Relaxed structures: Sc3Ti on amorphous HfO2

The learned potential PET-MAD made the oxide and the electrode by melting and quenching. DFT then relaxed the atoms toward forces of 0.1 eV/Å.

A periodic stack of oxide and electrode (Hf42O84Sc39Ti13), relaxed in r2SCAN:
178
Lattice="10.5 0 0 0 10.5 0 0 0 25.0057" pbc="T T T"
Hf 1.962 0.494 0.023
O 0.168 9.799 0.085
Hf 5.514 0.15 0.3
Hf 4.292 5.773 0.292
O 9.118 2.745 0.675
O 7.131 9.286 0.806
Hf 7.149 7.161 0.997
O 1.252 2.135 1.266
O 0.587 7.568 1.265
O 9.039 0.292 1.732
O 3.742 4.324 1.664
O 0.729 4.643 1.694
O 5.841 5.857 1.741
O 4.656 9.626 1.809
O 3.433 6.887 1.888
O 1.968 10.018 1.866
O 6.2 1.218 2.073
Hf 0.09 9.385 2.213
O 8.845 6.733 2.285
Hf 2.245 3.459 2.551
Hf 9.528 2.108 2.793
Hf 0.225 6.263 2.791
Hf 7.231 9.995 2.829
O 6.766 7.982 2.915
Hf 3.343 8.677 2.862
O 3.312 1.853 3.412
Hf 4.559 5.677 3.395
O 1.049 7.998 3.65
O 0.217 0.443 3.708
Hf 5.285 1.804 3.723
O 8.639 3.598 3.666
O 8.92 9.076 3.817
O 2.561 4.957 3.922
O 8.193 1.055 4.007
O 0.688 2.88 3.989
O 5.283 3.787 3.964
Hf 8.031 7.178 4.276
O 4.295 7.524 4.256
O 5.782 10.39 4.323
O 9.695 5.93 4.601
O 2.69 9.778 4.57
Hf 1.875 1.106 4.73
O 6.495 5.929 4.729
Hf 9.413 0.052 5.442
Hf 9.468 3.969 5.43
O 4.312 5.513 5.83
Hf 1.473 8.507 5.762
O 5.516 1.977 5.883
Hf 5.979 4.129 5.941
O 7.111 8.247 5.888
Hf 2.501 4.554 6.013
O 1.752 6.604 6.122
O 9.59 2.044 6.243
O 2.504 2.434 6.191
Hf 5.334 7.27 6.164
O 0.918 0.207 6.306
O 9.971 8.69 6.321
Hf 5.871 10.429 6.395
O 4.388 9.04 6.527
O 7.878 3.97 6.722
O 0.566 4.291 6.687
O 7.847 0.096 6.755
Sc 0.788 2.162 7.551
Sc 4.142 2.337 7.708
Sc 8.243 8.488 7.693
Sc 8.104 1.875 7.885
Sc 0.759 6.13 7.884
Ti 4.452 5.283 8.107
Sc 3.696 9.134 8.41
Sc 7.611 5.129 8.585
Sc 0.492 9.424 8.671
Sc 5.558 0.693 9.923
Sc 2.546 4.019 9.903
Sc 5.565 7.184 9.949
Ti 9.769 7.098 10.132
Sc 2.234 0.89 10.367
Ti 5.357 4.082 10.398
Sc 9.819 1.073 10.461
Sc 10.162 4.294 10.537
Sc 2.26 7.197 10.566
Sc 7.848 9.221 10.909
Sc 7.588 2.739 11.29
Sc 7.814 5.9 11.826
Ti 0.396 9.041 11.841
Ti 4.094 2.312 12.062
Sc 3.814 9.676 12.178
Ti 3.522 5.189 12.388
Sc 1.305 2.73 12.759
Sc 5.741 7.494 13.127
Sc 6.312 0.668 13.216
Sc 0.45 6.128 13.193
Sc 9.252 0.621 13.484
Ti 8.758 8.288 13.492
Sc 5.77 4.098 13.607
Sc 9.085 3.571 13.944
Sc 1.663 0.055 14.211
Sc 3.022 7.514 14.635
Ti 3.816 1.992 14.811
Sc 2.453 4.322 15.112
Sc 7.785 6.244 15.204
Ti 6.749 9.097 15.286
Ti 4.693 10.351 15.567
Sc 6.868 2.367 15.844
Sc 0.056 8.38 15.834
Ti 4.953 5.73 15.904
Ti 0.348 2.113 16.092
Ti 8.783 0.197 16.358
Sc 10.198 4.984 16.637
Sc 2.564 0.522 17.318
Hf 4.309 3.307 17.586
Sc 2.468 6.012 17.562
Sc 4.638 8.192 17.643
Sc 8.01 8.31 17.716
O 6.401 2.703 18.07
Sc 6.822 5.1 18.11
Hf 6.256 0.429 18.227
O 8.348 0.066 18.441
Sc 8.628 2.367 18.377
O 0.519 5.201 18.58
Hf 1.296 3.171 18.802
O 3.05 1.94 18.926
O 3.052 4.492 18.922
O 6.164 8.895 18.882
O 3.154 7.366 19.045
Hf 10.338 10.379 18.998
O 7.686 6.804 19.127
O 1.9 10.047 19.345
O 10.316 1.907 19.551
O 8.43 4.314 19.552
Hf 9.559 6.115 19.654
O 5.708 4.663 19.913
O 10.264 8.234 19.9
Hf 4.008 5.723 20.248
O 5.546 0.742 20.299
Hf 3.573 0.546 20.399
Hf 6.655 7.816 20.527
Hf 1.854 8.262 20.498
O 8.037 1.849 20.658
Hf 6.982 3.543 20.88
O 1.129 3.316 21.04
O 7.554 9.493 21.08
O 2.322 6.419 21.218
O 10.22 0.092 21.269
O 10.386 5.731 21.416
O 3.423 9.201 21.388
O 5.085 7.126 21.563
O 8.282 7.076 21.603
Hf 10.07 2.06 21.661
O 3.649 4.368 21.863
O 3.194 1.493 22.034
Hf 9.392 8.828 22.042
Hf 6.964 0.618 22.205
Hf 1.595 4.834 22.28
O 0.918 8.407 22.338
O 5.943 2.505 22.412
O 7.579 4.557 22.439
O 8.473 2.007 23.025
O 10.098 3.842 23.056
Hf 9.137 5.82 23.105
Hf 4.24 8.272 23.14
Hf 4.008 2.864 23.199
O 5.495 9.917 23.312
O 8.387 10.035 23.318
O 9.494 7.695 23.813
O 0.443 1.523 23.878
O 2.283 3.684 23.994
O 3.018 6.73 23.958
O 0.598 5.739 24.058
Hf 7.236 3.491 24.18
O 2.724 9.259 24.235
Hf 1.082 7.776 24.304
O 5.317 4.119 24.409
O 6.92 1.422 24.642
O 5.538 7.294 24.563
Hf 9.106 0.76 24.701
O 3.849 1.337 24.803
O 7.986 5.382 24.82
Hf 0.425 3.585 24.886

A periodic stack of oxide and electrode (Hf42O84Sc39Ti13), relaxed in r2SCAN:
178
Lattice="10.5 0 0 0 10.5 0 0 0 24.8648" pbc="T T T"
O 4.898 1.049 0.169
O 1.025 1.037 0.308
O 6.831 8.768 0.258
O 9.471 8.519 0.359
O 4.208 8.897 0.408
Hf 8.003 10.46 0.448
Hf 2.684 7.364 0.597
O 1.212 5.858 0.749
O 7.456 1.843 0.884
O 6.925 4.21 1.37
O 4.361 6.623 1.49
O 4.778 3.143 1.71
O 9.726 3.327 1.69
O 7.05 6.698 1.692
O 9.454 0.044 1.992
O 3.005 0.526 1.972
Hf 5.657 8.323 1.957
O 1.794 8.558 1.969
Hf 0.404 1.643 2.132
O 6.668 10.23 2.153
Hf 5.008 1.099 2.272
Hf 10.216 8.557 2.333
O 1.641 3.251 2.405
Hf 5.229 5.019 2.428
O 9.745 6.639 2.441
Hf 0.315 4.874 2.458
Hf 7.937 3.251 2.857
O 4.555 9.526 3.181
O 8.412 8.617 3.345
O 6.678 1.805 3.64
O 3.61 4.978 3.578
Hf 7.972 6.603 3.678
Hf 2.514 9.691 3.701
Hf 7.999 0.112 3.801
O 1.237 0.867 3.825
O 9.295 1.797 3.767
O 9.088 4.708 3.786
O 6.553 4.775 3.946
O 6.059 7.466 3.858
O 4.106 1.771 4.04
Hf 2.715 3.179 4.13
O 0.604 8.829 4.165
O 1.131 4.938 4.379
O 3.127 7.827 4.565
O 6.475 10.125 5.226
Hf 2.766 6.042 5.377
Hf 4.993 8.442 5.373
O 8.939 6.966 5.463
O 3.679 10.155 5.481
O 9.083 10.233 5.505
Hf 0.014 1.381 5.635
Hf 5.191 1.178 5.69
O 1.646 2.558 5.693
O 3.802 3.945 5.802
Hf 9.947 5.044 5.897
O 4.773 6.405 6.021
O 9.527 3.063 6.136
Hf 10.375 8.442 6.1
Hf 5.807 4.608 6.223
O 0.972 6.725 6.184
O 7.82 4.91 6.449
O 0.989 10.186 6.553
O 6.174 2.643 6.73
Sc 7.67 9.981 7.063
Sc 2.616 3.225 7.344
Sc 3.039 10.108 7.441
Sc 7.832 6.661 7.626
Sc 8.161 3.07 7.689
Sc 4.389 6.632 8.16
Sc 1.181 6.292 8.301
Sc 0.257 0.036 8.515
Sc 5.249 1.761 8.741
Sc 5.712 9.034 9.1
Ti 0.291 2.903 9.284
Sc 9.467 8.217 9.718
Ti 2.481 1.386 9.771
Sc 6.358 5.021 9.903
Ti 9.403 5.194 10.044
Sc 7.887 0.646 10.067
Sc 3.098 4.238 10.181
Sc 2.416 8.962 10.442
Ti 0.919 6.588 11.152
Ti 5.373 2.838 11.533
Sc 0.124 0.45 11.561
Sc 4.178 6.689 11.555
Sc 7.298 7.526 11.742
Sc 5.028 10.315 11.703
Sc 8.368 3.017 12.023
Sc 0.77 3.762 12.022
Sc 2.851 1.639 12.524
Ti 10.045 8.298 13.039
Ti 9.572 5.699 13.084
Sc 7.901 10.457 13.101
Ti 3.486 4.133 13.356
Ti 1.859 6.506 13.4
Sc 6.208 5.09 13.8
Sc 2.09 9.518 13.946
Sc 5.642 2.059 14.075
Sc 4.928 8.064 14.158
Ti 0.482 1.57 14.278
Ti 1.063 4.402 14.9
Sc 8.014 7.382 15.102
Sc 8.515 2.248 15.362
Ti 3.523 5.758 15.419
Ti 9.604 9.933 15.453
Sc 3.034 1.9 15.581
Sc 0.753 7.326 15.815
Sc 6.415 10.21 15.951
Sc 9.373 4.706 16.975
Sc 5.132 3.692 17.218
Sc 5.594 6.883 17.225
Sc 0.373 1.483 17.292
O 9.036 2.662 17.457
Sc 2.058 4.419 17.644
Sc 8.351 8.697 17.884
O 6.537 10.238 18
Sc 2.587 9.108 18.324
Hf 7.882 1.252 18.509
O 6.357 2.673 18.466
O 5.722 5.253 18.715
O 4.296 7.855 18.726
O 1.095 2.962 18.756
O 1.39 0.345 18.878
O 9.798 5.115 19.01
O 1.955 5.855 19.228
O 3.899 10.472 19.225
Hf 7.628 5.612 19.304
O 6.889 7.605 19.265
Hf 2.826 1.745 19.41
Hf 5.555 9.343 19.488
Hf 3.918 5.904 19.642
O 9.523 7.981 19.638
Hf 10.35 9.946 19.855
O 9.458 1.386 20.006
Hf 10.272 3.299 20.246
Hf 0.345 6.542 20.208
O 1.596 8.437 20.151
Hf 5.877 3.072 20.337
O 8.07 3.728 20.369
O 6.796 1.181 20.477
O 4.179 2.149 20.968
Hf 7.933 8.205 21.046
O 1.468 2.365 21.194
O 8.407 6.205 21.167
O 6.066 4.968 21.311
O 3.98 7.245 21.33
O 3.442 4.805 21.378
O 6.136 9.104 21.441
O 0.22 4.916 21.498
O 9.09 9.797 21.573
Hf 8.068 1.157 22.029
Hf 2.463 8.383 22.115
O 0.963 10.236 22.181
O 9.488 2.694 22.334
O 0.554 7.343 22.287
Hf 3.079 3.108 22.395
Hf 8.114 4.49 22.374
Hf 4.796 5.712 22.745
O 6.927 2.76 22.782
O 3.763 9.702 22.845
O 8.338 8.019 23.064
Hf 0.648 1.579 23.175
O 2.707 1.444 23.41
Hf 10.151 9.008 23.352
Hf 5.588 9.268 23.441
O 6.995 0.209 23.457
O 1.35 3.636 23.548
Hf 0.78 5.503 23.524
O 2.791 6.528 23.542
O 5.815 7.264 23.516
O 4.422 3.919 23.724
O 9.452 0.462 23.816
O 6.764 5.071 23.834
O 9.28 5.528 23.88
O 1.696 8.817 24.191
Hf 7.661 6.823 24.578
Hf 6.062 3.028 24.78
Hf 2.952 0.1 24.852

A periodic stack of oxide and electrode (Hf42O84Sc39Ti13), relaxed in r2SCAN:
178
Lattice="10.5 0 0 0 10.5 0 0 0 24.7404" pbc="T T T"
O 5.847 1.178 0.268
Hf 0.825 4.121 0.505
Hf 5.687 9.686 0.782
O 2.054 8.59 1.024
O 8.952 6.033 1.143
O 10.268 2.618 1.24
O 7.534 2.992 1.211
O 6.426 5.617 1.206
Hf 9.94 0.516 1.299
O 3.233 0.414 1.382
O 4.315 2.901 1.465
O 1.128 6.04 1.47
O 3.736 6.37 1.546
O 6.885 8.109 1.468
O 9.885 8.987 1.528
O 1.985 3.816 2.156
O 4.531 8.839 2.187
Hf 5.978 2.041 2.256
Hf 10.057 7.261 2.348
Hf 7.845 4.672 2.424
O 6.569 0.13 2.475
Hf 5.463 7.018 2.491
Hf 2.789 2.036 2.681
Hf 2.642 9.313 2.77
O 1.289 0.433 2.866
Hf 2.521 5.663 3.057
O 9.212 0.521 3.316
O 1.382 7.634 3.493
O 4.47 1.564 3.691
O 6.766 3.313 3.662
O 9.346 5.269 3.664
O 6.631 5.81 3.764
O 8.806 7.93 3.824
Hf 7.744 9.69 3.876
O 3.928 6.886 3.991
O 3.84 4.274 4.139
O 6.242 8.27 4.328
O 1.814 2.287 4.523
O 3.587 9.693 4.649
Hf 0.196 0.976 4.666
O 9.553 2.688 5.005
O 1.424 5.293 4.95
O 6.792 0.469 5.219
Hf 5.648 4.534 5.172
Hf 7.739 6.903 5.326
O 0.65 9.593 5.408
Hf 4.732 0.758 5.548
Hf 0.997 7.579 5.614
Hf 4.488 8.028 5.557
Hf 10.019 4.547 5.681
Hf 2.626 3.703 5.795
Hf 7.81 2.243 5.984
O 5.769 2.658 5.962
O 7.79 4.651 6.012
O 9.694 6.632 5.968
O 5.712 6.429 6.182
O 2.775 7.505 6.549
O 3.405 1.873 6.696
O 5.142 9.572 6.739
O 4.186 4.488 6.825
O 1.118 3.634 7.094
Sc 7.241 9.851 7.078
Sc 10.375 9.918 7.335
Sc 5.074 2.763 7.987
Sc 9.634 7.123 8.051
Sc 2.002 1.595 8.215
Sc 7.909 4.679 8.186
Sc 4.975 5.874 8.188
Sc 2.083 7.704 8.536
Sc 4.532 9.816 8.747
Sc 9.204 1.972 8.758
Sc 0.643 4.557 8.871
Ti 6.712 0.799 9.621
Sc 7.062 8.146 9.674
Sc 9.915 9.405 10.352
Ti 2.292 10.029 10.437
Ti 4.216 1.634 10.625
Sc 6.333 3.854 10.617
Ti 8.773 6.393 10.836
Sc 3.307 4.405 10.986
Sc 4.077 7.511 10.959
Sc 0.92 2.072 11.214
Sc 1.076 6.573 11.405
Ti 9.329 4.185 11.485
Sc 8.237 1.447 11.778
Sc 5.388 9.959 12.146
Sc 6.41 6.105 12.605
Sc 8.151 8.928 12.598
Sc 1.074 9.31 13.003
Ti 5.937 2.247 13.141
Sc 3.009 1.467 13.278
Sc 1.054 4.15 13.707
Sc 9.533 6.664 13.679
Ti 4.252 4.191 13.831
Sc 3.263 6.898 13.88
Sc 9.828 1.377 14.172
Sc 8.066 4.113 14.316
Ti 5.938 7.92 14.807
Ti 4.061 9.714 14.802
Sc 7.134 0.015 14.902
Ti 4.649 2.04 15.587
Sc 1.085 6.43 15.866
Sc 1.53 1.966 15.979
Sc 0.966 9.432 16.14
Sc 5.756 5.504 16.447
Sc 8.391 7.284 16.446
Sc 7.169 2.397 16.655
Sc 3.007 4.315 16.716
Ti 3.561 7.96 16.859
Sc 9.988 4.104 16.953
Ti 5.677 9.798 17.133
Ti 3.338 0.25 17.159
O 0.88 2.699 17.913
O 1.045 5.58 17.87
O 0.068 9.543 18.014
Sc 8.6 10.072 17.96
O 6.408 6.022 18.425
O 8.577 7.895 18.364
Hf 4.649 2.327 18.61
O 6.79 2.618 18.648
Hf 0.88 7.707 18.686
O 3.264 3.818 18.764
O 2.92 7.387 18.756
Hf 0.909 0.781 18.875
O 9.56 4.32 18.974
O 6.855 9.951 19.05
Hf 7.593 4.501 19.229
O 3.057 0.849 19.27
Hf 4.186 5.737 19.295
O 9.181 0.949 19.359
Hf 1.079 4.081 19.53
Hf 6.848 7.891 19.471
Hf 3.722 9.155 19.532
O 1.616 9.317 19.986
Hf 7.326 1.365 20.325
O 5.545 4.661 20.388
O 2.473 5.394 20.435
O 4.914 7.468 20.393
O 5.261 1.58 20.471
O 1.232 2.175 20.646
O 7.972 5.929 20.785
O 0.055 7.347 20.754
O 7.696 3.25 20.958
Hf 3.48 1.295 21.436
O 0.349 4.534 21.436
O 7.016 8.629 21.387
O 4.212 9.767 21.46
Hf 0.735 8.98 21.771
O 9.801 10.323 22.017
O 3.58 3.286 22.118
Hf 6.658 4.742 22.068
Hf 9.643 6.018 22.127
O 1.863 0.201 22.229
O 7.232 0.839 22.301
Hf 2.272 4.848 22.386
Hf 5.011 8.06 22.445
Hf 0.351 1.71 22.577
O 3.393 6.638 22.756
Hf 8.085 9.552 22.834
O 6.036 6.375 23.101
O 9.222 2.526 23.191
O 9.039 7.737 23.236
O 8.274 5.172 23.361
O 1.601 8.409 23.398
O 3.72 1.161 23.52
O 6.03 3.38 23.452
O 1.401 3.058 23.605
O 0.803 5.779 23.64
O 6.561 8.736 23.887
Hf 7.546 2.063 24.076
Hf 4.201 2.986 24.166
O 4.146 8.822 24.203
Hf 2.492 10.127 24.28
O 3.006 4.679 24.422
O 0.696 0.558 24.461
Hf 7.485 6.783 24.57
Hf 2.481 6.905 24.641
O 8.388 0.262 24.709

A periodic stack of oxide and electrode (Hf42O84Sc39Ti13), relaxed in r2SCAN:
178
Lattice="10.5 0 0 0 10.5 0 0 0 24.9379" pbc="T T T"
O 9.532 0.45 0.008
Hf 5.603 4.4 0.01
O 8.969 8.423 0.109
O 4.814 0.377 0.205
Hf 3.336 1.919 0.416
Hf 3.292 7.295 0.476
Hf 7.357 7.192 0.6
O 1.409 1.163 0.879
O 9.154 6.044 0.887
O 9.212 2.953 1.139
O 7.178 10.305 1.1
O 4.179 5.58 1.179
O 1.598 6.415 1.178
O 3.07 9.082 1.42
O 5.334 2.836 1.494
O 5.392 7.835 1.454
Hf 7.279 1.927 1.634
O 0.489 9.374 1.65
O 6.786 5.441 1.65
O 2.897 3.408 1.796
Hf 5.087 9.886 1.94
Hf 9.03 9.589 2.049
Hf 8.954 4.644 2.306
O 3.475 0.912 2.461
O 7.812 8.02 2.535
Hf 2.191 5.069 2.678
Hf 1.822 10.307 2.834
O 0.313 4.678 2.885
O 8.648 0.804 2.973
O 7.583 3.288 3.011
Hf 5.315 6.132 2.955
O 5.952 1.016 3.125
Hf 4.26 2.664 3.351
O 3.42 6.55 3.519
O 4.77 9.425 3.893
O 5.389 4.338 3.95
O 9.64 9.044 4.035
O 0.667 0.948 4.106
O 8.308 5.652 4.133
O 2.579 3.546 4.263
O 2.086 8.977 4.318
Hf 7.85 7.718 4.537
O 5.914 7.208 4.555
O 9.536 3.437 4.909
Hf 7.183 3.792 4.929
Hf 9.098 0.562 5.025
O 0.893 6.417 5.144
Hf 5.763 0.289 5.173
O 4.446 1.818 5.227
Hf 0.9 2.691 5.172
Hf 3.821 8.102 5.21
O 7.5 9.604 5.417
O 7.39 1.823 5.455
Hf 0.519 8.333 5.51
Hf 9.806 5.291 5.81
O 9.082 7.338 6.128
O 4.069 6.408 6.289
O 1.07 4.317 6.437
O 4.687 9.507 6.39
O 10.129 9.838 6.599
O 7.767 4.807 6.66
O 2.135 8.133 6.83
Sc 4.063 2.752 7.05
Hf 2.275 5.914 7.12
Sc 5.581 5.516 7.353
Sc 8.296 8.997 7.5
Sc 7.643 2.704 7.623
Sc 10.258 0.899 7.965
Sc 0.738 3.622 8.368
Sc 8.609 6.009 8.44
Sc 4.736 9.738 8.418
Sc 1.302 8.695 8.718
Sc 2.486 1.352 9.493
Ti 3.39 4.481 9.487
Ti 6.468 7.691 9.566
Sc 7.633 0.344 9.795
Sc 5.26 2.23 9.926
Sc 0.811 6.059 10.194
Sc 6.497 4.858 10.42
Ti 8.996 8.351 10.438
Sc 9.1 3.05 10.525
Sc 3.639 7.178 10.717
Ti 10.4 0.31 10.894
Ti 2.403 9.647 11.261
Sc 5.388 9.889 11.542
Sc 1.34 3.261 11.747
Sc 9.001 5.848 12.116
Ti 0.259 8.53 12.403
Sc 4.213 4.5 12.476
Sc 6.247 7.248 12.476
Sc 3.612 1.481 12.623
Ti 8.353 9.958 12.661
Sc 7.091 2.341 12.822
Sc 1.551 6.065 13.479
Sc 3.41 8.683 13.819
Sc 0.768 0.69 13.852
Ti 9.798 3.49 14.113
Ti 7.102 5.044 14.261
Ti 2.035 3.191 14.462
Sc 8.987 7.548 14.55
Sc 5.803 0.205 14.74
Ti 4.489 6.088 14.877
Ti 6.294 7.812 15.157
Sc 4.718 3.226 15.35
Sc 8.81 0.161 15.682
Sc 0.863 8.613 16.032
Sc 7.741 2.864 16.17
Ti 0.304 2.532 16.526
Sc 2.042 5.298 16.55
Sc 9.412 5.208 16.574
Sc 2.829 0.961 16.696
Sc 4.068 8.167 16.828
Sc 6.328 5.591 17.062
Sc 7.821 8.388 17.518
O 9.142 1.625 17.621
Sc 5.983 0.585 17.706
O 7.928 4.299 17.955
O 1.006 8.878 18.073
Hf 0.064 0.142 18.373
O 1.906 5.774 18.644
O 4.102 0.579 18.798
O 6.311 2.229 18.855
O 3.886 7.965 18.872
Hf 0.329 7.126 18.982
O 5.881 5.614 19.128
O 6.453 9.458 19.107
Hf 8.319 2.746 19.236
Hf 1.247 3.802 19.321
O 3.452 3.887 19.305
Hf 3.935 5.913 19.282
O 8.761 7.678 19.375
Hf 7.869 5.782 19.683
O 9.078 10.195 19.717
O 9.97 5.34 19.767
Hf 4.583 2.375 20.049
Hf 4.53 9.46 19.999
O 10.211 2.677 20.234
O 0.972 0.346 20.34
O 1.093 7.603 20.694
Hf 7.733 8.932 20.65
O 7.802 1.502 20.905
O 8.049 4.151 21.033
O 3.935 6.543 21.245
O 7.182 6.94 21.245
Hf 9.73 0.891 21.336
O 2.799 2.535 21.338
O 4.492 0.686 21.414
O 1.401 4.605 21.424
O 5.526 3.286 21.489
O 3.056 9.242 21.512
O 5.75 8.928 21.602
Hf 2.317 0.667 21.773
Hf 9.963 4.604 21.935
Hf 2.301 7.424 22.176
O 8.791 9.691 22.243
Hf 7.102 2.603 22.469
O 9.908 6.45 22.63
Hf 5.681 6.923 22.646
O 9.267 2.514 22.807
Hf 2.974 4.098 22.827
O 0.577 0.694 22.946
O 6.593 0.706 23.188
Hf 4.835 10.045 23.224
O 4.653 5.277 23.311
O 2.186 5.891 23.621
O 4.064 8.018 23.612
O 2.871 0.212 23.738
O 4.342 2.998 24.002
O 10.368 4.435 24.018
O 6.837 5.947 24.044
O 1.347 8.195 23.965
O 6.522 8.517 23.973
Hf 7.962 9.956 24.041
O 1.894 2.927 24.069
O 7.07 3.049 24.511
Hf 0.158 6.388 24.488
Hf 10.418 2.471 24.551
Hf 0.994 10.053 24.657

A periodic stack of oxide and electrode (Hf42O84Sc39Ti13), relaxed in r2SCAN:
178
Lattice="10.5 0 0 0 10.5 0 0 0 25.4181" pbc="T T T"
Hf 4.595 10.414 0.049
Hf 1.199 1.479 0.395
Hf 7.765 1.296 0.637
O 7.786 5.382 0.61
Hf 0.014 8.677 0.591
O 5.724 2.301 0.702
O 9.699 1.968 0.856
O 1.237 10.157 1.269
O 6.299 0.002 1.437
O 10.225 4.62 1.417
O 2.329 5.273 1.418
O 8.939 9.911 1.401
O 1.566 7.713 1.502
O 5.625 4.763 1.83
O 6.987 7.547 1.758
O 3.997 9.43 1.805
O 9.67 7.289 1.998
O 1.297 2.352 2.215
O 7.705 2.793 2.23
Hf 0.874 6.012 2.527
Hf 7.359 5.668 2.65
Hf 9.757 3.086 2.693
O 4.095 1.445 2.843
Hf 5.606 2.95 2.881
Hf 8.392 8.674 2.872
Hf 2.327 9.066 2.857
Hf 5.345 10.306 3.274
O 8.947 4.782 3.636
Hf 2.437 2.268 3.818
O 1.626 0.178 3.899
O 1.012 4.173 3.919
O 1.548 7.399 3.99
O 6.934 9.383 4.086
O 9.306 1.79 4.241
O 4.014 3.554 4.162
O 6.437 4.636 4.178
O 6.278 1.527 4.264
O 7.879 6.972 4.293
O 9.788 9.004 4.43
O 4.003 9.247 4.41
Hf 10.487 0.448 5.155
O 1.433 2.089 5.614
Hf 8.037 5.144 5.561
O 4.944 6.609 5.561
Hf 7.699 1.882 5.704
Hf 4.724 4.677 5.731
Hf 0.618 7.894 5.817
Hf 7.903 8.476 5.856
Hf 0.818 4.171 5.997
O 8.467 0.001 6.082
O 10.324 5.995 6.079
O 9.152 3.55 6.207
Hf 4.376 8.325 6.218
O 2.708 4.649 6.333
O 6.577 3.762 6.398
O 2.474 7.969 6.647
O 0.771 9.896 6.741
O 7.817 6.649 6.938
O 6.206 8.97 6.987
Sc 1.58 1.339 7.662
Sc 9.508 10.091 7.988
Sc 9.293 2.844 8.174
Sc 9.671 6.498 8.151
Sc 6.022 3.327 8.35
Sc 2.987 4.165 8.345
Sc 6.068 0.063 8.538
Sc 1.938 8.786 8.499
Sc 6.932 7.57 8.673
Sc 4.489 6.545 9.388
Ti 3.57 1.619 9.887
Sc 0.846 3.333 10.233
Sc 7.939 4.391 10.454
Sc 9.74 8.651 10.616
Ti 1.314 0.396 10.651
Sc 1.811 6.346 10.709
Sc 3.954 9.264 10.812
Sc 8.922 1.356 11.016
Sc 4.511 4.454 11.393
Sc 5.834 1.817 11.525
Sc 6.892 9.512 11.739
Sc 6.683 6.766 11.792
Sc 9.546 6.082 12.223
Sc 2.648 2.514 12.686
Ti 1.422 8.377 12.679
Ti 0.366 0.347 13.221
Ti 7.037 4.105 13.176
Sc 4.158 7.261 13.202
Sc 10.095 3.344 13.404
Ti 1.91 5.583 13.509
Ti 3.168 10.17 13.602
Ti 9.214 8.568 13.678
Sc 7.907 0.949 13.965
Ti 7.365 6.543 14.713
Sc 5.063 1.735 14.828
Sc 6.063 9.02 14.786
Sc 4.634 4.783 14.988
Sc 10.177 6.156 15.235
Ti 2.174 1.312 15.289
Ti 1.017 9.349 15.381
Ti 1.672 4.129 15.673
Ti 2.69 6.987 15.702
Sc 7.65 3.861 15.833
Sc 9.945 1.399 15.952
Sc 8.799 8.748 16.727
Sc 3.905 9.929 16.781
Sc 7.054 0.837 17.257
Sc 3.588 2.782 17.476
Sc 5.56 6.723 17.492
Hf 1.091 0.31 18.127
Sc 8.83 5.852 18.051
Sc 2.05 5.867 18.302
Sc 0.259 3.2 18.424
O 8.794 7.88 18.715
Hf 6.722 3.858 18.841
O 2.067 1.967 18.878
O 4.044 10.454 18.896
O 7.229 1.882 19.14
O 8.905 4.03 19.115
O 7.103 9.973 19.115
O 4.701 2.881 19.238
O 6.952 5.931 19.17
O 0.115 5.845 19.263
O 5.324 7.761 19.29
O 10.353 9.92 19.553
O 2.133 7.353 19.903
Hf 0.055 7.905 19.9
Hf 3.771 8.74 19.877
Hf 5.5 0.997 20.015
O 2.869 4.837 20.036
Hf 8.694 0.544 20.083
Hf 7.216 8.053 20.069
Hf 2.854 2.873 20.487
O 0.66 3.312 20.667
Hf 9.673 4.745 20.916
O 8.977 6.822 21.135
O 5.271 9.727 21.181
O 7.653 4.153 21.371
O 8.205 9.412 21.366
O 6.942 1.155 21.545
O 4.359 1.915 21.484
Hf 2.607 6.121 21.543
O 1.919 0.862 21.737
O 9.433 1.549 21.703
O 0.474 8.565 21.795
O 4.642 5.937 21.89
O 3.204 8.244 21.886
O 0.675 5.816 22.005
O 6.473 7.675 22.238
Hf 6.55 5.55 22.363
Hf 0.684 2.27 22.631
O 2.526 3.395 22.556
Hf 6.717 9.915 22.726
Hf 7.865 2.468 22.803
Hf 1.795 9.678 22.917
O 9.617 3.675 22.962
Hf 10.014 7.221 23.111
O 5.957 3.575 23.204
Hf 4.191 2.424 23.45
Hf 4.476 7.625 23.415
O 8.274 5.91 23.622
O 5.298 0.732 23.716
O 2.91 6.383 23.722
O 0.668 0.674 23.968
O 7.844 0.696 24.045
O 0.82 8.463 24.204
O 3.424 9.239 24.217
O 5.749 6.117 24.349
O 5.941 8.8 24.53
O 0.273 5.955 24.593
O 8.875 8.234 24.597
O 0.962 3.3 24.693
O 7.828 3.139 24.805
O 3.997 3.992 24.835
Hf 9.464 4.471 24.962
Hf 2.213 4.95 24.951
O 3.167 1.362 25.075
Hf 7.271 7.275 25.187
Hf 6.011 4.159 25.366
